Relaxed surfaces of MgV2O6 (P-1)

Miller indices refer to the conventional cell with roughly a = 4.8 Å, b = 7.2 Å, c = 8.8 Å, alpha = 102.1°, beta = 90.1°, gamma = 94.7°. A slab's termination, or an adsorbate's site, needn't be the most stable one. Unless it was free, the lattice is the bulk crystal's, which may come from another functional.

A (110) slab (6 Mg, 36 O and 12 V atoms), relaxed in r2SCAN with the first 22 atoms held:
54
Lattice="8.8777 0 0 -1.503 8.8004 0 0 0 23.9164" pbc="T T F"
Mg 2.282 4.819 8.944
O 4.289 0.669 9.043
O 6.3 2.506 9.426
V 8.354 3.003 9.443
O 5.296 8.347 9.42
V 7.404 8.602 9.426
V 5.722 0.887 9.891
O 5.54 5.369 9.901
O 8.504 1.364 10.35
O 2.669 2.179 10.727
O -0.572 4.003 10.696
O -1.165 7.63 10.671
O 1.76 7.352 10.753
O 2.47 4.818 11.073
O 5.435 0.813 11.522
V 5.253 5.295 11.532
V 2.621 3.179 11.98
O 4.674 3.676 11.998
V 2.068 6.38 11.997
O 4.176 6.636 12.004
O 6.686 5.513 12.38
Mg -0.185 1.363 12.479
O -0.669 5.844 6.086
O 5.579 2.744 6.754
O 4.677 7.883 6.767
O 5.517 5.377 7.272
V -0.904 5.795 7.637
V 5.47 3.709 7.987
V 4.924 6.942 8
O 7.554 4.063 8.125
O 7.015 7.304 8.126
O 0.645 6.019 8.379
O 3.779 3.551 8.466
O 3.31 6.54 8.54
O 1.559 0.219 8.724
Mg 2.699 1.905 8.78
O 1.047 3.116 8.772
Mg 1.698 7.72 8.797
O 1.048 3.067 12.647
Mg -0.601 4.279 12.644
Mg -1.101 7.265 12.628
O 0.537 5.963 12.698
O 6.161 8.443 12.881
O 1.46 0.164 13.035
O 7.194 2.631 12.955
O 3.421 2.123 13.297
O 2.459 7.672 13.298
V 5.503 2.473 13.436
V 4.548 8.039 13.422
V 3.008 0.387 13.781
O 5.452 0.803 14.149
O 5.397 3.436 14.67
O 4.797 7.102 14.658
O 2.768 0.336 15.331

A (110) slab with CO added as an adsorbate (1 C, 6 Mg, 37 O and 12 V atoms), relaxed in r2SCAN with the first 17 atoms held:
56
Lattice="8.8777 0 0 -1.503 8.8004 0 0 0 23.9164" pbc="T T F"
O -0.669 5.844 6.086
O 5.579 2.744 6.754
O 4.677 7.883 6.767
O 5.517 5.377 7.272
V -0.904 5.795 7.637
V 5.47 3.709 7.987
V 4.924 6.942 8
O 7.554 4.063 8.125
O 7.015 7.304 8.126
O 0.645 6.019 8.379
O 3.779 3.551 8.466
O 3.31 6.54 8.54
O 1.559 0.219 8.724
Mg 2.699 1.905 8.78
O 1.047 3.116 8.772
Mg 1.698 7.72 8.797
Mg 2.282 4.819 8.944
O 4.249 0.626 8.903
O 6.31 2.495 9.361
V 8.349 3.062 9.439
O 5.334 8.384 9.359
V -1.441 8.537 9.452
V 5.697 0.881 9.784
O 5.534 5.376 10.068
O 8.516 1.377 10.247
O -0.485 4.099 10.668
O -1.066 7.654 10.744
O 2.693 2.139 10.777
O 1.702 7.358 10.75
O 2.497 4.832 11.231
O 5.421 0.832 11.382
V 5.309 5.332 11.683
V 2.676 3.147 12.03
V 2.106 6.48 12.034
O 4.703 3.738 12.162
O 4.153 6.594 12.182
Mg -0.218 1.355 12.376
O 6.782 5.572 12.512
Mg -0.507 4.319 12.633
O 1.089 3.043 12.662
O 0.626 6.018 12.788
Mg -1.078 7.292 12.798
O 6.134 8.467 12.846
O 7.231 2.682 12.926
O 1.425 0.239 13.062
O 2.489 7.839 13.294
O 3.476 2.141 13.395
V 5.581 2.551 13.525
V 4.566 8.088 13.496
V 2.95 0.447 13.827
O 5.584 0.882 14.187
O 5.549 3.49 14.784
O 4.864 7.196 14.761
C -1.198 7.031 15.198
O 2.722 0.328 15.383
O 7.634 6.963 16.315

A (110) slab with CO added as an adsorbate (1 C, 6 Mg, 37 O and 12 V atoms), relaxed in r2SCAN with the first 17 atoms held:
56
Lattice="8.8777 0 0 -1.503 8.8004 0 0 0 23.9164" pbc="T T F"
O -0.669 5.844 6.086
O 5.579 2.744 6.754
O 4.677 7.883 6.767
O 5.517 5.377 7.272
V -0.904 5.795 7.637
V 5.47 3.709 7.987
V 4.924 6.942 8
O 7.554 4.063 8.125
O 7.015 7.304 8.126
O 0.645 6.019 8.379
O 3.779 3.551 8.466
O 3.31 6.54 8.54
O 1.559 0.219 8.724
Mg 2.699 1.905 8.78
O 1.047 3.116 8.772
Mg 1.698 7.72 8.797
Mg 2.282 4.819 8.944
O 4.248 0.626 8.896
O 6.31 2.495 9.365
O 5.332 8.385 9.355
V -1.444 8.542 9.432
V 8.35 3.066 9.457
V 5.694 0.881 9.782
O 5.539 5.357 10.075
O 8.518 1.369 10.246
O -0.481 4.068 10.715
O 1.72 7.345 10.75
O -1.051 7.63 10.699
O 2.678 2.107 10.775
O 2.486 4.801 11.235
O 5.412 0.822 11.377
V 5.311 5.293 11.689
V 2.674 3.111 12.031
V 2.106 6.451 12.029
O 4.695 3.7 12.155
O 4.153 6.551 12.19
Mg -0.212 1.311 12.376
O 6.778 5.549 12.526
O 1.097 2.998 12.681
Mg -1.064 7.26 12.66
Mg -0.516 4.278 12.756
O 0.615 6.019 12.775
O 6.149 8.407 12.839
O 7.213 2.608 12.886
O 1.409 0.172 13.102
O 2.497 7.793 13.308
O 3.482 2.082 13.379
V 5.579 2.485 13.501
V 4.582 8.03 13.507
V 2.952 0.396 13.84
O 5.6 0.829 14.187
O 5.572 3.435 14.759
O 4.88 7.142 14.77
C -0.627 4.357 15.159
O 2.761 0.316 15.4
O -0.637 4.344 16.279

A (110) slab with H2O added as an adsorbate (2 H, 6 Mg, 37 O and 12 V atoms), relaxed in r2SCAN with the first 17 atoms held:
57
Lattice="8.8777 0 0 -1.503 8.8004 0 0 0 23.9164" pbc="T T F"
O -0.669 5.844 6.086
O 5.579 2.744 6.754
O 4.677 7.883 6.767
O 5.517 5.377 7.272
V -0.904 5.795 7.637
V 5.47 3.709 7.987
V 4.924 6.942 8
O 7.554 4.063 8.125
O 7.015 7.304 8.126
O 0.645 6.019 8.379
O 3.779 3.551 8.466
O 3.31 6.54 8.54
O 1.559 0.219 8.724
Mg 2.699 1.905 8.78
O 1.047 3.116 8.772
Mg 1.698 7.72 8.797
Mg 2.282 4.819 8.944
O 4.249 0.628 8.903
O 6.311 2.494 9.36
V 8.349 3.063 9.441
O 5.332 8.382 9.362
V -1.44 8.533 9.452
V 5.697 0.881 9.785
O 5.518 5.368 10.061
O 8.515 1.377 10.243
O -0.485 4.086 10.681
O 1.722 7.364 10.744
O -1.066 7.649 10.743
O 2.696 2.142 10.781
O 2.519 4.829 11.224
O 5.42 0.838 11.384
V 5.302 5.324 11.677
V 2.685 3.148 12.034
V 2.121 6.481 12.025
O 4.702 3.727 12.175
O 4.161 6.594 12.201
Mg -0.215 1.371 12.348
O 6.775 5.57 12.487
O 1.097 3.055 12.667
Mg -0.504 4.333 12.658
O 0.647 6.016 12.76
Mg -1.076 7.288 12.823
O 6.12 8.487 12.816
O 7.234 2.687 12.936
O 1.435 0.251 12.986
O 2.497 7.849 13.295
O 3.473 2.124 13.411
V 5.586 2.55 13.531
V 4.582 8.097 13.495
V 2.924 0.433 13.805
O 5.603 0.879 14.196
O 5.547 3.487 14.791
O 4.938 7.216 14.771
O -1.169 6.966 14.864
H 6.784 6.995 15.172
O 2.613 0.261 15.352
H -0.643 7.543 15.436

A (110) slab with H2O added as an adsorbate (2 H, 6 Mg, 37 O and 12 V atoms), relaxed in r2SCAN with the first 17 atoms held:
57
Lattice="8.8777 0 0 -1.503 8.8004 0 0 0 23.9164" pbc="T T F"
O -0.669 5.844 6.086
O 5.579 2.744 6.754
O 4.677 7.883 6.767
O 5.517 5.377 7.272
V -0.904 5.795 7.637
V 5.47 3.709 7.987
V 4.924 6.942 8
O 7.554 4.063 8.125
O 7.015 7.304 8.126
O 0.645 6.019 8.379
O 3.779 3.551 8.466
O 3.31 6.54 8.54
O 1.559 0.219 8.724
Mg 2.699 1.905 8.78
O 1.047 3.116 8.772
Mg 1.698 7.72 8.797
Mg 2.282 4.819 8.944
O 4.249 0.628 8.899
O 6.312 2.492 9.366
O 5.332 8.382 9.358
V -1.441 8.54 9.435
V 8.351 3.068 9.462
V 5.696 0.88 9.784
O 5.514 5.337 10.043
O 8.52 1.366 10.248
O -0.476 4.054 10.73
O 1.734 7.354 10.741
O -1.049 7.636 10.708
O 2.671 2.101 10.779
O 2.5 4.797 11.228
O 5.414 0.825 11.382
V 5.298 5.281 11.659
V 2.676 3.108 12.032
V 2.118 6.455 12.016
O 4.691 3.686 12.159
O 4.161 6.556 12.179
Mg -0.202 1.306 12.367
O 6.766 5.543 12.465
O 1.103 2.998 12.692
O 0.63 6.024 12.745
Mg -1.062 7.241 12.676
Mg -0.504 4.287 12.805
O 6.154 8.401 12.843
O 7.197 2.595 12.861
O 1.406 0.163 13.11
O 2.503 7.796 13.305
O 3.486 2.07 13.383
V 5.584 2.469 13.49
V 4.587 8.018 13.5
V 2.949 0.388 13.842
O 5.614 0.826 14.183
O 5.609 3.433 14.76
O 8.017 4.652 14.811
O 4.878 7.127 14.764
H 7.131 4.307 15.055
O 2.768 0.307 15.405
H -0.283 4.55 15.57

A (110) slab (6 Mg, 36 O and 12 V atoms), relaxed in r2SCAN with the first 17 atoms held:
54
Lattice="8.8777 0 0 -1.503 8.8004 0 0 0 23.9164" pbc="T T F"
O -0.669 5.844 6.086
O 5.579 2.744 6.754
O 4.677 7.883 6.767
O 5.517 5.377 7.272
V -0.904 5.795 7.637
V 5.47 3.709 7.987
V 4.924 6.942 8
O 7.554 4.063 8.125
O 7.015 7.304 8.126
O 0.645 6.019 8.379
O 3.779 3.551 8.466
O 3.31 6.54 8.54
O 1.559 0.219 8.724
Mg 2.699 1.905 8.78
O 1.047 3.116 8.772
Mg 1.698 7.72 8.797
Mg 2.282 4.819 8.944
O 4.247 0.626 8.902
O 6.311 2.496 9.361
V 8.349 3.061 9.446
O 5.334 8.385 9.355
V -1.444 8.543 9.439
V 5.697 0.881 9.783
O 5.539 5.368 10.086
O 8.516 1.374 10.252
O -0.486 4.092 10.68
O -1.054 7.634 10.708
O 2.685 2.127 10.777
O 1.708 7.346 10.756
O 2.484 4.817 11.245
O 5.423 0.829 11.379
V 5.313 5.315 11.7
V 2.674 3.127 12.038
V 2.1 6.464 12.043
O 4.699 3.723 12.167
O 4.15 6.57 12.192
Mg -0.226 1.336 12.42
O 6.784 5.566 12.538
O 1.088 3.021 12.675
Mg -0.508 4.304 12.657
Mg -1.066 7.283 12.687
O 0.608 6.02 12.795
O 6.145 8.426 12.848
O 7.227 2.67 12.935
O 1.408 0.194 13.114
O 2.491 7.811 13.308
O 3.476 2.109 13.385
V 5.575 2.523 13.533
V 4.572 8.055 13.513
V 2.953 0.419 13.85
O 5.592 0.855 14.191
O 5.532 3.458 14.791
O 4.862 7.167 14.775
O 2.769 0.339 15.408
